Relaxed structures from a DFT study of the etch step (*Si)2(*SiF)Si• + XeF2(g) → (*Si)2(*SiF)SiF + XeF(g) (the dangling bond taking F from XeF2) on Si(100)-(2×1), with one F on each dimer atom

They can include metastable forms, forms that only their symmetry keeps from distorting, and reference structures, such as a clean host or a free molecule. Many lattices were held, and may come from another functional. Learned potentials proposed many of the starting structures, and made any amorphous part.

A slab (9 F, 16 H, 56 Si and 1 Xe atoms, net moment 1 μB), relaxed in r2SCAN+rVV10 with the first 32 atoms held:
82
Lattice="10.8715 0 0 0 10.8715 0 0 0 27.5" pbc="T T F"
H 0.806 0.806 6.004
H 6.24 0.804 6
H 1.912 1.912 6.004
H 7.35 1.914 6
H 3.523 3.523 6.004
H 8.957 3.522 6
H 4.63 4.63 6.004
H 10.068 4.632 6
H 0.804 6.24 6
H 6.241 6.241 6.004
H 1.914 7.35 6
H 7.348 7.348 6.004
H 3.522 8.957 6
H 8.959 8.959 6.004
H 4.632 10.068 6
H 10.066 10.066 6.004
Si 0 0 6.927
Si 5.436 0 6.927
Si 2.718 2.718 6.927
Si 8.154 2.718 6.927
Si 0 5.436 6.927
Si 5.436 5.436 6.927
Si 2.718 8.154 6.927
Si 8.154 8.154 6.927
Si 4.077 1.359 8.286
Si 9.513 1.359 8.286
Si 1.359 4.077 8.286
Si 6.795 4.077 8.286
Si 4.077 6.795 8.286
Si 9.513 6.795 8.286
Si 1.359 9.513 8.286
Si 6.795 9.513 8.286
Si 8.129 0.023 9.641
Si 5.447 2.704 9.646
Si 10.855 2.736 9.64
Si 8.181 5.413 9.639
Si 2.699 5.452 9.644
Si 0.02 8.131 9.641
Si 5.417 8.175 9.639
Si 2.74 10.851 9.639
Si 1.362 1.357 10.924
Si 4.066 4.075 10.944
Si 6.801 6.796 10.915
Si 9.508 9.511 10.918
Si 6.788 1.363 11.067
Si 9.52 4.076 11.068
Si 1.358 6.79 11.068
Si 4.079 9.516 11.066
Si 10.866 -0.001 12.237
Si 5.439 5.446 12.243
Si 8.152 8.155 12.247
Si 2.704 2.713 12.275
Si 8.152 2.722 12.45
Si 2.716 8.156 12.449
Si 5.426 0.01 12.465
Si 0.008 5.429 12.47
Si 9.569 1.305 13.705
Si 4.013 1.417 13.75
Si 6.74 4.143 13.707
Si 4.137 6.751 13.71
Si 9.456 6.852 13.717
Si 6.851 9.463 13.716
Si 1.298 9.571 13.704
Si 1.415 4.019 13.759
Si 2.195 0.494 14.929
Si 0.484 2.203 14.945
Si 4.94 3.242 14.919
Si 3.252 4.935 14.887
Si 7.648 5.944 14.915
Si 5.938 7.659 14.915
Si 10.368 8.661 14.908
Si 8.66 10.374 14.91
F 2.56 0.012 16.425
F 10.857 2.534 16.439
F 5.426 2.862 16.407
F 8.031 5.555 16.426
F 5.548 8.041 16.428
F 10.766 8.276 16.418
F 8.273 10.764 16.421
F 2.699 2.782 16.717
Xe 2.917 2.362 18.715
F 3.122 1.984 20.645

A slab (9 F, 16 H, 56 Si and 1 Xe atoms, net moment 1 μB), relaxed in r2SCAN+rVV10 with the first 32 atoms held:
82
Lattice="10.8715 0 0 0 10.8715 0 0 0 27.5" pbc="T T F"
H 0.806 0.806 6.004
H 6.24 0.804 6
H 1.912 1.912 6.004
H 7.35 1.914 6
H 3.523 3.523 6.004
H 8.957 3.522 6
H 4.63 4.63 6.004
H 10.068 4.632 6
H 0.804 6.24 6
H 6.241 6.241 6.004
H 1.914 7.35 6
H 7.348 7.348 6.004
H 3.522 8.957 6
H 8.959 8.959 6.004
H 4.632 10.068 6
H 10.066 10.066 6.004
Si 0 0 6.927
Si 5.436 0 6.927
Si 2.718 2.718 6.927
Si 8.154 2.718 6.927
Si 0 5.436 6.927
Si 5.436 5.436 6.927
Si 2.718 8.154 6.927
Si 8.154 8.154 6.927
Si 4.077 1.359 8.286
Si 9.513 1.359 8.286
Si 1.359 4.077 8.286
Si 6.795 4.077 8.286
Si 4.077 6.795 8.286
Si 9.513 6.795 8.286
Si 1.359 9.513 8.286
Si 6.795 9.513 8.286
Si 8.134 0.019 9.641
Si 5.456 2.698 9.641
Si 10.852 2.738 9.641
Si 8.174 5.416 9.641
Si 2.698 5.455 9.641
Si 0.02 8.134 9.641
Si 5.416 8.174 9.641
Si 2.738 10.852 9.641
Si 1.36 1.359 10.926
Si 4.077 4.076 10.926
Si 6.797 6.796 10.926
Si 9.512 9.511 10.926
Si 6.795 1.359 11.066
Si 9.513 4.077 11.066
Si 1.359 6.795 11.066
Si 4.077 9.513 11.066
Si 0 -0.001 12.25
Si 5.437 5.436 12.249
Si 2.719 2.718 12.252
Si 8.154 8.153 12.254
Si 5.437 -0.001 12.456
Si 8.155 2.717 12.457
Si 0 5.437 12.456
Si 2.718 8.154 12.456
Si 9.569 1.301 13.721
Si 4.022 1.414 13.72
Si 1.414 4.021 13.72
Si 6.741 4.135 13.719
Si 4.136 6.74 13.718
Si 9.458 6.851 13.724
Si 6.852 9.457 13.723
Si 1.302 9.568 13.72
Si 2.216 0.502 14.921
Si 0.503 2.215 14.921
Si 4.934 3.223 14.917
Si 3.223 4.934 14.916
Si 7.651 5.939 14.925
Si 5.939 7.651 14.925
Si 10.37 8.657 14.928
Si 8.657 10.369 14.927
F 2.612 0.106 16.423
F 0.108 2.611 16.424
F 5.324 2.838 16.426
F 2.838 5.327 16.425
F 8.04 5.545 16.43
F 5.545 8.039 16.429
F 10.764 8.263 16.43
F 8.261 10.762 16.428
Xe 2.785 2.797 18.891
F 1.485 1.581 20.413

A slab (9 F, 16 H, 56 Si and 1 Xe atoms, net moment 1 μB), relaxed in r2SCAN+rVV10 with the first 32 atoms held:
82
Lattice="10.8715 0 0 0 10.8715 0 0 0 27.5" pbc="T T F"
H 0.806 0.806 6.004
H 6.24 0.804 6
H 1.912 1.912 6.004
H 7.35 1.914 6
H 3.523 3.523 6.004
H 8.957 3.522 6
H 4.63 4.63 6.004
H 10.068 4.632 6
H 0.804 6.24 6
H 6.241 6.241 6.004
H 1.914 7.35 6
H 7.348 7.348 6.004
H 3.522 8.957 6
H 8.959 8.959 6.004
H 4.632 10.068 6
H 10.066 10.066 6.004
Si 0 0 6.927
Si 5.436 0 6.927
Si 2.718 2.718 6.927
Si 8.154 2.718 6.927
Si 0 5.436 6.927
Si 5.436 5.436 6.927
Si 2.718 8.154 6.927
Si 8.154 8.154 6.927
Si 4.077 1.359 8.286
Si 9.513 1.359 8.286
Si 1.359 4.077 8.286
Si 6.795 4.077 8.286
Si 4.077 6.795 8.286
Si 9.513 6.795 8.286
Si 1.359 9.513 8.286
Si 6.795 9.513 8.286
Si 8.132 0.022 9.642
Si 5.451 2.703 9.643
Si 10.852 2.738 9.64
Si 8.178 5.415 9.639
Si 2.697 5.455 9.643
Si 0.018 8.134 9.642
Si 5.418 8.172 9.64
Si 2.739 10.848 9.638
Si 1.36 1.356 10.919
Si 4.071 4.078 10.935
Si 6.802 6.797 10.922
Si 9.508 9.511 10.927
Si 6.792 1.363 11.065
Si 9.518 4.081 11.068
Si 1.354 6.791 11.067
Si 4.078 9.51 11.065
Si 10.869 0.002 12.244
Si 5.438 5.444 12.248
Si 2.704 2.72 12.255
Si 8.157 8.15 12.257
Si 5.432 0.004 12.454
Si 8.152 2.726 12.454
Si -0.001 5.439 12.471
Si 2.713 8.151 12.454
Si 9.566 1.308 13.713
Si 4.014 1.416 13.716
Si 1.409 4.023 13.736
Si 6.74 4.142 13.719
Si 4.13 6.741 13.719
Si 9.458 6.851 13.741
Si 6.847 9.461 13.715
Si 1.3 9.57 13.713
Si 2.212 0.499 14.915
Si 0.502 2.207 14.918
Si 4.93 3.226 14.91
Si 3.237 4.916 14.878
Si 7.641 5.95 14.924
Si 5.931 7.659 14.918
Si 10.362 8.672 14.915
Si 8.652 10.377 14.913
F 10.85 5.452 15.9
F 2.594 0.109 16.426
F 0.122 2.547 16.448
F 5.334 2.822 16.41
F 5.545 8.042 16.431
F 10.748 8.333 16.444
F 8.269 10.765 16.424
F 7.984 5.572 16.454
Xe 0.074 5.441 17.952
F 0.188 5.433 19.927

A slab (9 F, 16 H, 56 Si and 1 Xe atoms, net moment 1 μB), relaxed in r2SCAN+rVV10 with the first 32 atoms held:
82
Lattice="10.8715 0 0 0 10.8715 0 0 0 27.5" pbc="T T F"
H 0.806 0.806 6.004
H 6.24 0.804 6
H 1.912 1.912 6.004
H 7.35 1.914 6
H 3.523 3.523 6.004
H 8.957 3.522 6
H 4.63 4.63 6.004
H 10.068 4.632 6
H 0.804 6.24 6
H 6.241 6.241 6.004
H 1.914 7.35 6
H 7.348 7.348 6.004
H 3.522 8.957 6
H 8.959 8.959 6.004
H 4.632 10.068 6
H 10.066 10.066 6.004
Si 0 0 6.927
Si 5.436 0 6.927
Si 2.718 2.718 6.927
Si 8.154 2.718 6.927
Si 0 5.436 6.927
Si 5.436 5.436 6.927
Si 2.718 8.154 6.927
Si 8.154 8.154 6.927
Si 4.077 1.359 8.286
Si 9.513 1.359 8.286
Si 1.359 4.077 8.286
Si 6.795 4.077 8.286
Si 4.077 6.795 8.286
Si 9.513 6.795 8.286
Si 1.359 9.513 8.286
Si 6.795 9.513 8.286
Si 8.132 0.022 9.642
Si 5.451 2.703 9.643
Si 10.852 2.738 9.641
Si 8.178 5.415 9.639
Si 2.697 5.455 9.642
Si 0.018 8.134 9.642
Si 5.418 8.172 9.64
Si 2.739 10.848 9.638
Si 1.361 1.356 10.919
Si 4.071 4.078 10.935
Si 6.802 6.797 10.922
Si 9.508 9.511 10.927
Si 6.792 1.363 11.065
Si 9.518 4.081 11.068
Si 1.353 6.791 11.067
Si 4.077 9.51 11.065
Si 10.869 0.003 12.244
Si 5.436 5.444 12.248
Si 2.703 2.72 12.256
Si 8.156 8.15 12.257
Si 5.431 0.004 12.454
Si 8.152 2.727 12.454
Si -0.001 5.438 12.472
Si 2.713 8.15 12.454
Si 9.566 1.309 13.713
Si 4.015 1.418 13.716
Si 1.41 4.024 13.738
Si 6.738 4.143 13.718
Si 4.127 6.739 13.72
Si 9.457 6.851 13.741
Si 6.846 9.46 13.716
Si 1.3 9.57 13.713
Si 2.212 0.5 14.915
Si 0.502 2.208 14.918
Si 4.929 3.229 14.91
Si 3.235 4.918 14.886
Si 7.639 5.951 14.922
Si 5.929 7.659 14.918
Si 10.362 8.672 14.915
Si 8.651 10.378 14.912
F 10.846 5.453 15.9
F 2.594 0.108 16.426
F 0.119 2.546 16.448
F 5.334 2.825 16.41
F 5.545 8.042 16.431
F 10.747 8.335 16.444
F 8.269 10.765 16.424
F 7.979 5.57 16.452
Xe 0.035 5.44 17.954
F 0.112 5.429 19.93
